Relaxed structures from a DFT study of Ge in place of Zr at the 180° domain wall on (010) in polar orthorhombic (Pca21) ZrO2

They can include metastable forms and reference structures, such as a clean host or a free molecule. Learned potentials proposed many of the starting structures, and made any amorphous part.

The defect with the wall at one place (GeO112Zr55), relaxed in r2SCAN+rVV10:
168
Lattice="5.0826 5.2714 0 -5.0826 5.2714 0 0.0007 0.0002 35.3542" pbc="T T T"
O -1.231 1.378 0.219
O -3.773 6.533 0.22
O 1.31 6.532 0.219
O -1.231 6.65 0.219
Zr 0.072 2.815 1.16
Zr -2.469 5.098 1.161
Zr 2.613 5.098 1.161
Zr 0.072 8.086 1.16
O -3.118 3.315 2.137
O 1.965 3.315 2.137
O -0.576 4.601 2.137
O -0.576 9.872 2.137
O -0.558 1.964 2.902
O -3.098 5.954 2.902
O 1.984 5.954 2.902
O -0.558 7.235 2.902
Zr 0.112 0.173 3.868
Zr 0.112 5.445 3.868
Zr -2.429 7.746 3.869
Zr 2.653 7.746 3.869
O -1.154 3.874 4.851
O -3.695 4.048 4.851
O 1.388 4.048 4.851
O -1.153 9.145 4.851
O -1.151 1.236 5.249
O -1.152 6.508 5.249
O -3.693 6.687 5.248
O 1.389 6.687 5.249
Zr 0.115 2.809 6.223
Zr -2.427 5.116 6.224
Zr 2.655 5.116 6.224
Zr 0.114 8.081 6.224
O -3.12 3.343 7.225
O 1.963 3.342 7.223
O -0.577 4.586 7.222
O -0.579 9.856 7.224
O -0.57 1.95 7.938
O -3.109 5.979 7.939
O 1.973 5.978 7.939
O -0.569 7.222 7.939
Zr 0.132 0.175 8.929
Zr 0.132 5.445 8.928
Zr -2.409 7.759 8.93
Zr 2.675 7.758 8.93
O -1.129 3.87 9.919
O -3.672 4.065 9.925
O 1.413 4.064 9.921
O -1.128 9.143 9.926
O -1.126 1.232 10.308
O -1.126 6.509 10.306
O -3.668 6.701 10.303
O 1.414 6.7 10.305
Zr 0.139 2.813 11.294
Zr -2.4 5.127 11.291
Zr 2.676 5.122 11.291
Zr 0.14 8.084 11.289
O -3.108 3.358 12.296
O 1.978 3.351 12.298
O -0.557 4.594 12.284
O -0.581 9.846 12.317
O -0.561 1.95 12.997
O -3.095 5.999 12.994
O 1.985 5.993 12.994
O -0.549 7.232 13.007
Zr 0.161 0.182 13.992
Zr -2.398 2.489 13.994
Zr 0.156 5.448 13.995
Zr -2.367 7.774 14.001
O -1.102 3.865 14.967
O -3.646 4.082 14.987
O 1.451 4.084 14.984
O -1.085 9.136 15.085
O -3.644 6.716 15.345
O -1.104 1.224 15.37
O -1.108 6.488 15.362
O 1.425 6.711 15.365
Zr 0.161 2.809 16.331
Zr -2.391 5.122 16.34
Zr 2.709 5.131 16.382
Zr 0.17 8.075 16.419
O -3.068 3.31 17.317
O 1.971 3.354 17.332
O -0.613 4.531 17.364
O -0.547 9.869 17.578
O -0.502 1.897 18.045
O -3.217 5.943 18.027
O 1.872 5.982 17.997
O -0.653 7.172 18.025
Ge 0.257 0.304 18.936
Zr 0.084 5.414 19.047
Zr 2.689 7.676 18.995
Zr -2.445 7.756 19.042
O -3.926 4.196 19.936
O 1.315 4.071 20.017
O -1.256 3.772 20.05
O 3.995 6.248 20.19
O -1.333 8.911 20.225
O 1.353 1.44 20.356
O -1.165 6.387 20.396
O 1.426 6.719 20.39
Zr 0.083 2.796 21.399
Zr -2.531 5.103 21.36
Zr 2.668 5.076 21.368
Zr 0.07 8.041 21.389
O -3.166 3.332 22.32
O 1.858 3.328 22.395
O -0.652 4.564 22.368
O -0.625 9.824 22.411
O -0.698 1.9 23.04
O -3.202 5.966 23.087
O 1.888 5.951 23.091
O -0.655 7.208 23.112
Zr 0.028 0.161 24.097
Zr 0.029 5.424 24.068
Zr -2.509 7.727 24.093
Zr 2.558 7.716 24.065
O 1.275 3.89 25.049
O -1.267 3.988 25.032
O 1.274 9.16 25.024
O 3.814 4.001 25.054
O 1.305 1.37 25.471
O -1.236 6.514 25.473
O 3.842 6.533 25.455
O 1.304 6.641 25.47
Zr 0.004 2.805 26.42
Zr -2.53 5.083 26.417
Zr 2.543 5.094 26.42
Zr 0.006 8.07 26.418
O -1.88 3.304 27.394
O -4.421 4.59 27.386
O 0.659 4.592 27.396
O -1.881 8.575 27.397
O 0.652 1.955 28.161
O -1.89 5.938 28.16
O 3.198 5.943 28.157
O 0.654 7.227 28.161
Zr -0.003 0.164 29.124
Zr -0.006 5.437 29.129
Zr -2.546 7.732 29.127
Zr 2.537 7.732 29.13
O 1.268 3.869 30.1
O -1.274 4.03 30.1
O 3.809 4.031 30.1
O 1.268 9.141 30.099
O -1.275 1.395 30.509
O -3.818 6.503 30.51
O 1.266 6.505 30.511
O -1.275 6.667 30.51
Zr 0.002 2.801 31.476
Zr -2.539 5.101 31.478
Zr 2.544 5.1 31.477
Zr 0.002 8.074 31.476
O -1.874 3.31 32.448
O -4.415 4.593 32.449
O 0.667 4.593 32.448
O -1.873 8.582 32.449
O 0.681 1.963 33.218
O -1.861 5.942 33.218
O 3.222 5.943 33.218
O 0.681 7.235 33.218
Zr 0.036 0.177 34.185
Zr 0.036 5.448 34.185
Zr -2.505 7.731 34.186
Zr 2.577 7.731 34.186
O -1.203 3.897 35.134
O -3.744 4.013 35.133
O 1.339 4.013 35.133
O -1.203 9.169 35.134
